Relaxed structures: Fm-3m Ag(111) on R-3m RbNdSe2(0001)

9 cells of Ag(111) on 4 of RbNdSe2(0001), with [1-10] along [1-210]; the film is strained by +0.3% and +0.3% in the plane and +0.0% along its normal. The learned potential PET-MAD placed the film on the substrate, for up to three pairs of terminations. DFT then relaxed up to 6 Å on each side of the interface, with the rest of the substrate held and the rest of the film rigid, and the same atoms of each slab alone.

The interface (Ag45Nd12Rb12Se24), relaxed in r2SCAN+rVV10:
93
Lattice="-8.6877 0 0 4.3439 -7.5238 0 0 0 50.4" pbc="T T F"
Rb -2.2 -3.78 7.202
Rb -4.372 -0.018 7.202
Se -0.003 -5.016 9.239
Se -2.175 -1.254 9.239
Se -4.349 -5.018 9.27
Se -6.521 -1.257 9.27
Nd -2.192 -6.28 10.915
Nd 2.187 -6.261 10.889
Nd -4.364 -2.518 10.915
Nd 0.015 -2.499 10.889
Se -2.172 -3.762 12.56
Se 2.172 -3.762 12.56
Se -4.344 0 12.56
Se 0 0 12.56
Rb -4.344 -5.016 14.911
Rb 0 -5.016 14.911
Rb -6.516 -1.254 14.911
Rb -2.172 -1.254 14.911
Se -2.172 -6.27 17.262
Se 2.172 -6.27 17.262
Se -4.344 -2.508 17.262
Se 0 -2.508 17.262
Nd -2.172 -3.762 18.873
Nd 2.172 -3.762 18.873
Nd -4.344 0 18.873
Nd 0 0 18.873
Se -4.344 -5.016 20.484
Se 0 -5.016 20.484
Se -6.516 -1.254 20.484
Se -2.172 -1.254 20.484
Rb -2.172 -6.27 22.835
Rb 2.172 -6.27 22.835
Rb -4.344 -2.508 22.835
Rb 0 -2.508 22.835
Se -4.327 -7.515 25.168
Se -6.498 -3.752 25.168
Se -2.184 -3.77 25.163
Se -4.356 -0.01 25.165
Nd -4.361 -5.024 26.819
Nd 0.015 -5.007 26.774
Nd -6.535 -1.263 26.823
Nd -2.156 -1.245 26.775
Se -2.164 -6.263 28.382
Se 2.164 -6.275 28.359
Se -4.336 -2.5 28.383
Se -0.012 -2.516 28.362
Rb 0.023 -7.506 30.525
Rb -2.168 -3.758 30.528
Ag -5.134 -5.71 33.769
Ag -2.236 -5.713 33.808
Ag 0.653 -5.711 33.805
Ag -6.583 -3.204 33.77
Ag -3.692 -3.197 33.813
Ag -0.789 -3.203 33.822
Ag -8.031 -0.694 33.77
Ag -5.141 -0.7 33.842
Ag -2.242 -0.7 33.794
Ag -2.253 -7.38 36.15
Ag 3.548 -7.378 36.131
Ag -3.697 -4.875 36.142
Ag 2.102 -4.87 36.133
Ag 0.657 -2.36 36.137
Ag 0.656 -7.378 36.154
Ag -0.796 -4.873 36.154
Ag -5.146 -2.371 36.153
Ag -2.245 -2.362 36.153
Ag -3.663 -6.561 38.469
Ag -0.767 -6.561 38.469
Ag 2.129 -6.561 38.469
Ag -5.111 -4.054 38.469
Ag -2.215 -4.054 38.469
Ag 0.681 -4.054 38.469
Ag -6.559 -1.546 38.469
Ag -3.663 -1.546 38.469
Ag -0.767 -1.546 38.469
Ag -5.111 -5.729 40.815
Ag -2.215 -5.729 40.815
Ag 0.681 -5.729 40.815
Ag -6.558 -3.221 40.815
Ag -3.663 -3.221 40.815
Ag -0.767 -3.221 40.815
Ag -8.006 -0.713 40.815
Ag -5.111 -0.713 40.815
Ag -2.215 -0.713 40.815
Ag -2.215 -7.398 43.17
Ag 0.68 -7.398 43.17
Ag 3.576 -7.398 43.17
Ag -3.664 -4.89 43.17
Ag -0.768 -4.89 43.17
Ag 2.128 -4.89 43.17
Ag -5.111 -2.382 43.17
Ag -2.216 -2.382 43.17
Ag 0.68 -2.382 43.17

The strained slab of Fm-3m Ag(111) alone (Ag45), relaxed in r2SCAN+rVV10:
45
Lattice="-8.6877 0 0 4.3439 -7.5238 0 0 0 23.04" pbc="T T F"
Ag -5.135 -5.708 6.822
Ag -2.238 -5.712 6.82
Ag 0.658 -5.71 6.819
Ag -6.581 -3.199 6.823
Ag -3.684 -3.202 6.824
Ag -0.792 -3.207 6.823
Ag -8.034 -0.694 6.822
Ag -5.131 -0.694 6.821
Ag -2.234 -0.694 6.823
Ag -2.238 -7.382 9.177
Ag 0.659 -7.38 9.177
Ag 3.556 -7.38 9.178
Ag -3.685 -4.872 9.177
Ag -0.791 -4.874 9.178
Ag 2.106 -4.872 9.177
Ag -5.133 -2.364 9.178
Ag -2.236 -2.365 9.178
Ag 0.658 -2.366 9.177
Ag -3.686 -6.546 11.519
Ag -0.79 -6.546 11.519
Ag 2.106 -6.546 11.519
Ag -5.134 -4.038 11.519
Ag -2.238 -4.038 11.519
Ag 0.658 -4.038 11.519
Ag -6.582 -1.53 11.519
Ag -3.686 -1.53 11.519
Ag -0.79 -1.53 11.519
Ag -5.133 -5.713 13.866
Ag -2.237 -5.713 13.866
Ag 0.659 -5.713 13.866
Ag -6.581 -3.205 13.866
Ag -3.685 -3.205 13.866
Ag -0.789 -3.205 13.866
Ag -8.029 -0.698 13.866
Ag -5.133 -0.698 13.866
Ag -2.237 -0.698 13.866
Ag -2.238 -7.382 16.221
Ag 0.658 -7.382 16.221
Ag 3.554 -7.382 16.221
Ag -3.686 -4.874 16.221
Ag -0.79 -4.874 16.221
Ag 2.106 -4.874 16.221
Ag -5.134 -2.366 16.221
Ag -2.238 -2.366 16.221
Ag 0.658 -2.366 16.221
